Relaxed point defects in GaN (P63mc)

Each is one defect in a periodic cell, named by the atoms that it adds and removes. Nearby atoms may have rearranged, and its site needn't be the most stable one. Unless it was free, the lattice is the bulk crystal's, which may come from another functional.

Ga in place of one N atom (Ga37N35, charge +4), loosely relaxed in r2SCAN:
72
Lattice="9.5448 0 0 4.7724 8.266 0 0 0 10.377" pbc="T T T"
Ga 4.769 2.734 0.01
Ga 4.77 6.908 1.381
N 3.202 0.013 1.943
N 6.347 0.018 1.943
N 1.607 2.737 1.934
N 7.943 2.746 1.94
N 3.239 5.546 1.933
N 9.547 5.508 1.929
N 6.303 5.552 1.93
N 4.775 2.742 1.955
Ga 3.201 1.838 2.623
Ga 6.351 1.842 2.625
Ga 7.979 4.586 2.604
Ga 11.111 4.581 2.603
Ga 9.548 7.335 2.6
Ga 9.546 2.043 2.681
Ga 4.774 4.486 2.697
Ga 6.661 7.298 2.828
Ga 12.433 7.302 2.828
N 7.949 4.602 4.527
N 11.146 4.599 4.526
N 9.55 7.34 4.53
N 3.189 1.831 4.55
N 6.364 1.833 4.553
N 9.547 1.818 4.561
N 4.776 4.584 4.597
N 6.376 7.343 4.661
N 12.718 7.344 4.662
Ga 3.237 0.022 5.233
Ga 6.316 0.023 5.235
Ga 4.776 2.734 5.223
Ga 1.618 2.766 5.182
Ga 7.934 2.768 5.183
Ga 3.179 5.472 5.24
Ga 6.372 5.472 5.243
Ga 9.549 5.512 5.189
Ga 9.547 0.006 5.25
N 7.953 2.778 7.113
N 11.137 2.776 7.111
N 9.547 5.501 7.125
N 7.988 8.253 7.146
N 4.773 2.739 7.158
N 3.174 5.498 7.18
N 6.374 5.496 7.182
N 11.103 8.257 7.15
N 9.544 0.009 7.26
Ga 1.685 0.967 7.703
Ga 7.861 0.971 7.705
Ga 4.774 6.372 7.71
Ga 4.772 0.92 7.825
Ga 3.188 3.649 7.782
Ga 6.358 3.648 7.784
Ga 9.546 3.676 7.769
Ga 7.978 6.425 7.773
Ga 11.114 6.428 7.773
Ga 9.54 0.116 9.666
N 1.648 0.94 9.679
N 7.889 0.946 9.685
N 3.181 3.632 9.733
N 6.359 3.632 9.735
N 9.543 3.657 9.723
N 7.969 6.428 9.723
N 11.115 6.431 9.724
N 4.768 0.905 9.766
N 4.771 6.418 9.825
Ga 6.471 5.428 10.285
Ga 12.613 5.429 10.283
Ga 11.123 2.749 10.354
Ga 7.962 2.752 10.363
Ga 9.543 5.493 10.351
Ga 7.961 8.249 10.362
Ga 11.122 8.253 10.363

Ga in place of one N atom (Ga37N35, charge -2), loosely relaxed in r2SCAN:
72
Lattice="9.5448 0 0 4.7724 8.266 0 0 0 10.377" pbc="T T T"
Ga 3.153 0.009 0.014
Ga 6.381 0.009 0.015
Ga 1.585 2.73 0.013
Ga 7.957 2.731 0.016
Ga 4.772 2.757 0.035
Ga 3.198 5.525 0.016
Ga 6.341 5.531 0.018
Ga 9.541 5.51 0.01
N 1.643 2.821 1.95
Ga 4.769 8.246 1.898
N 3.273 0.012 1.95
N 6.272 0.012 1.954
N 4.78 2.761 1.98
N 7.915 2.816 1.953
N 3.143 5.424 1.953
N 6.402 5.439 1.955
N 9.545 5.509 1.957
Ga 3.178 1.834 2.597
Ga 6.381 1.831 2.6
Ga 4.776 4.615 2.6
Ga 7.958 4.589 2.597
Ga 11.13 4.59 2.599
Ga 9.544 7.342 2.6
Ga 9.556 2.004 2.66
Ga 6.528 7.266 2.676
Ga 12.561 7.253 2.666
N 7.969 4.6 4.546
N 11.132 4.601 4.547
N 9.55 7.341 4.548
N 3.187 1.842 4.562
N 6.371 1.84 4.564
N 9.552 1.917 4.636
N 4.778 4.6 4.564
N 6.44 7.313 4.649
N 12.664 7.313 4.644
Ga 0.005 0.003 5.048
Ga 3.215 0.004 5.211
Ga 6.343 0.002 5.209
Ga 1.606 2.783 5.208
Ga 4.779 2.761 5.192
Ga 7.952 2.781 5.207
Ga 6.385 5.494 5.209
Ga 9.55 5.514 5.2
Ga 12.715 5.495 5.209
N 0.001 0 7.069
N 4.774 2.756 7.147
N 7.946 2.785 7.139
N 11.148 2.784 7.139
N 6.385 5.486 7.141
N 12.708 5.487 7.141
N 7.987 8.263 7.142
N 11.107 8.262 7.141
N 9.547 5.512 7.151
Ga 1.608 0.929 7.702
Ga 7.939 0.929 7.701
Ga 4.774 6.411 7.702
Ga 4.775 0.928 7.826
Ga 3.19 3.671 7.825
Ga 6.359 3.671 7.826
Ga 9.547 3.672 7.796
Ga 7.953 6.432 7.798
Ga 11.141 6.432 7.799
N 1.652 0.956 9.602
N 7.881 0.959 9.6
N 4.769 6.352 9.602
N 9.543 3.672 9.741
N 7.951 6.431 9.743
N 11.134 6.43 9.745
N 4.768 0.921 9.755
N 3.181 3.672 9.753
N 6.36 3.674 9.755
Ga 9.536 0.004 10.111

Ga in place of one N atom (Ga37N35, charge +3, atomic moments summing to 0.7 μB), loosely relaxed in r2SCAN:
72
Lattice="9.5448 0 0 4.7724 8.266 0 0 0 10.377" pbc="T T T"
Ga 4.776 2.733 0.027
Ga 7.972 2.812 0.039
Ga 11.128 2.757 0.016
Ga 3.175 5.471 0
Ga 6.387 5.472 0.002
Ga 9.546 5.514 0.005
Ga 7.977 8.239 0.007
Ga 11.12 8.215 0.023
Ga 9.139 0.351 1.313
N 6.334 5.517 1.948
N 3.156 0.025 1.961
N 6.397 0.022 1.985
N 4.773 2.741 1.97
N 1.613 2.795 1.968
N 7.905 2.853 1.989
N 3.184 5.467 1.954
N 9.54 5.549 1.953
Ga 3.183 1.863 2.633
Ga 4.776 4.563 2.62
Ga 11.11 4.615 2.605
Ga 7.943 4.671 2.626
Ga 6.433 7.283 2.635
Ga 9.526 7.36 2.632
Ga 6.355 1.878 2.656
Ga 9.538 2.161 2.767
Ga 12.534 7.159 2.757
N 11.127 4.609 4.537
N 6.375 1.85 4.591
N 3.184 1.852 4.568
N 9.544 1.868 4.645
N 4.777 4.592 4.558
N 7.972 4.611 4.558
N 12.731 7.346 4.627
N 6.346 7.369 4.557
N 9.558 7.361 4.562
Ga 3.202 0.019 5.182
Ga 6.348 0.027 5.232
Ga 9.551 0.016 5.222
Ga 1.624 2.795 5.215
Ga 4.775 2.762 5.22
Ga 7.932 2.797 5.243
Ga 3.176 5.466 5.202
Ga 6.374 5.497 5.168
Ga 9.554 5.526 5.215
N 11.145 2.789 7.146
N 6.418 5.465 7.102
N 12.692 5.463 7.124
N 7.998 8.246 7.126
N 4.78 2.747 7.168
N 7.969 2.763 7.193
N 9.559 5.51 7.155
N 11.15 8.258 7.186
N 4.799 8.235 7.285
Ga 4.783 6.222 7.65
Ga 1.731 0.992 7.7
Ga 7.906 0.96 7.749
Ga 4.787 0.918 7.817
Ga 3.195 3.652 7.826
Ga 6.365 3.655 7.817
Ga 9.562 3.69 7.816
Ga 7.971 6.416 7.787
Ga 11.14 6.412 7.805
Ga 4.896 8.103 9.397
N 4.786 6.258 9.625
N 1.636 0.919 9.712
N 7.949 6.418 9.736
N 4.798 0.894 9.764
N 3.182 3.635 9.764
N 6.372 3.634 9.756
N 9.555 3.674 9.757
N 11.153 6.41 9.75
N 8.056 0.862 9.916

Ga in place of one N atom (Ga37N35, charge +1, atomic moments summing to 2.2 μB), loosely relaxed in r2SCAN:
72
Lattice="9.5448 0 0 4.7724 8.266 0 0 0 10.377" pbc="T T T"
Ga 4.77 2.754 0.018
Ga 9.544 0.004 1.828
N 3.23 0.013 1.947
N 6.316 0.015 1.948
N 1.628 2.789 1.945
N 7.925 2.79 1.949
N 3.171 5.463 1.95
N 4.777 2.757 1.966
N 6.379 5.469 1.951
N 9.547 5.51 1.95
Ga 3.193 1.844 2.615
Ga 6.36 1.845 2.616
Ga 4.778 4.585 2.616
Ga 7.96 4.596 2.601
Ga 11.13 4.597 2.603
Ga 9.546 7.338 2.605
Ga 9.548 2.12 2.721
Ga 6.604 7.212 2.719
Ga 12.49 7.211 2.717
N 7.966 4.6 4.541
N 11.135 4.599 4.542
N 9.55 7.344 4.542
N 3.186 1.84 4.558
N 6.369 1.841 4.56
N 9.549 1.88 4.62
N 4.778 4.596 4.56
N 6.401 7.331 4.62
N 12.698 7.332 4.62
Ga 0.004 0.004 5.164
Ga 3.217 0.013 5.214
Ga 6.339 0.013 5.214
Ga 1.619 2.781 5.215
Ga 4.777 2.759 5.204
Ga 7.935 2.783 5.215
Ga 3.179 5.484 5.214
Ga 6.376 5.483 5.214
Ga 9.55 5.515 5.202
N 0.001 0 7.143
N 7.949 2.781 7.142
N 11.143 2.779 7.142
N 6.383 5.492 7.142
N 9.548 5.511 7.146
N 12.712 5.493 7.142
N 7.979 8.259 7.141
N 11.114 8.261 7.143
N 4.774 2.755 7.151
Ga 1.632 0.941 7.708
Ga 7.916 0.944 7.708
Ga 4.776 6.383 7.708
Ga 4.774 0.927 7.813
Ga 3.19 3.671 7.813
Ga 6.358 3.671 7.815
Ga 9.546 3.679 7.792
Ga 7.96 6.427 7.792
Ga 11.135 6.429 7.792
N 1.637 0.945 9.651
N 7.898 0.949 9.652
N 9.543 3.671 9.74
N 4.772 6.364 9.652
N 7.951 6.428 9.741
N 11.137 6.429 9.742
N 4.769 0.919 9.751
N 3.181 3.669 9.752
N 6.359 3.671 9.753
Ga 14.312 8.262 9.907
Ga 7.954 2.757 10.374
Ga 11.132 2.755 10.367
Ga 6.365 5.509 10.375
Ga 9.544 5.51 10.375
Ga 12.722 5.507 10.372
Ga 7.953 8.263 10.368
Ga 11.131 8.264 10.37

Ga in place of one N atom (Ga37N35, charge -1, atomic moments summing to 0.8 μB), loosely relaxed in r2SCAN:
72
Lattice="9.5448 0 0 4.7724 8.266 0 0 0 10.377" pbc="T T T"
Ga 3.154 0 0.005
Ga 1.579 2.734 0.006
Ga 7.95 2.737 0.005
Ga 4.766 2.751 0.025
Ga 6.343 5.518 0.005
Ga 9.541 5.509 0.003
Ga 0.032 0.016 1.866
N 7.894 2.83 1.945
N 6.398 5.416 1.945
N 6.33 0.009 1.953
N 4.76 2.744 1.974
N 11.161 2.804 1.956
N 3.172 5.465 1.95
N 9.556 5.518 1.952
N 7.998 8.261 1.959
Ga 3.163 1.829 2.608
Ga 6.369 1.847 2.604
Ga 4.782 4.588 2.603
Ga 7.969 4.599 2.597
Ga 11.138 4.596 2.594
Ga 9.549 7.348 2.595
Ga 9.497 2.039 2.688
Ga 6.512 7.19 2.704
Ga 12.563 7.24 2.729
N 7.974 4.607 4.543
N 11.14 4.609 4.539
N 9.559 7.348 4.539
N 3.184 1.841 4.562
N 6.372 1.845 4.561
N 9.55 1.919 4.642
N 4.781 4.596 4.561
N 6.433 7.315 4.649
N 12.687 7.326 4.651
Ga 0.02 0.017 5.095
Ga 3.22 0.005 5.21
Ga 6.344 0.013 5.214
Ga 4.776 2.758 5.197
Ga 7.946 2.79 5.215
Ga 11.155 2.791 5.209
Ga 3.181 5.49 5.214
Ga 6.386 5.488 5.216
Ga 9.555 5.519 5.2
N 0.005 0.003 7.089
N 4.772 2.753 7.149
N 7.945 2.786 7.141
N 11.147 2.787 7.138
N 6.385 5.485 7.141
N 9.549 5.514 7.148
N 12.711 5.489 7.14
N 7.987 8.26 7.139
N 11.111 8.262 7.139
Ga 1.618 0.936 7.701
Ga 7.937 0.934 7.701
Ga 4.777 6.407 7.701
Ga 4.774 0.925 7.823
Ga 3.189 3.672 7.822
Ga 6.356 3.669 7.823
Ga 9.546 3.675 7.794
Ga 7.955 6.43 7.795
Ga 11.141 6.432 7.794
N 1.655 0.956 9.606
N 7.884 0.956 9.604
N 4.769 6.351 9.604
N 9.539 3.671 9.74
N 7.948 6.425 9.742
N 11.135 6.428 9.741
N 4.766 0.913 9.759
N 3.176 3.67 9.757
N 6.352 3.668 9.751
Ga 9.543 0.002 10.06
Ga 6.38 0.005 10.373
Ga 3.196 5.521 10.373
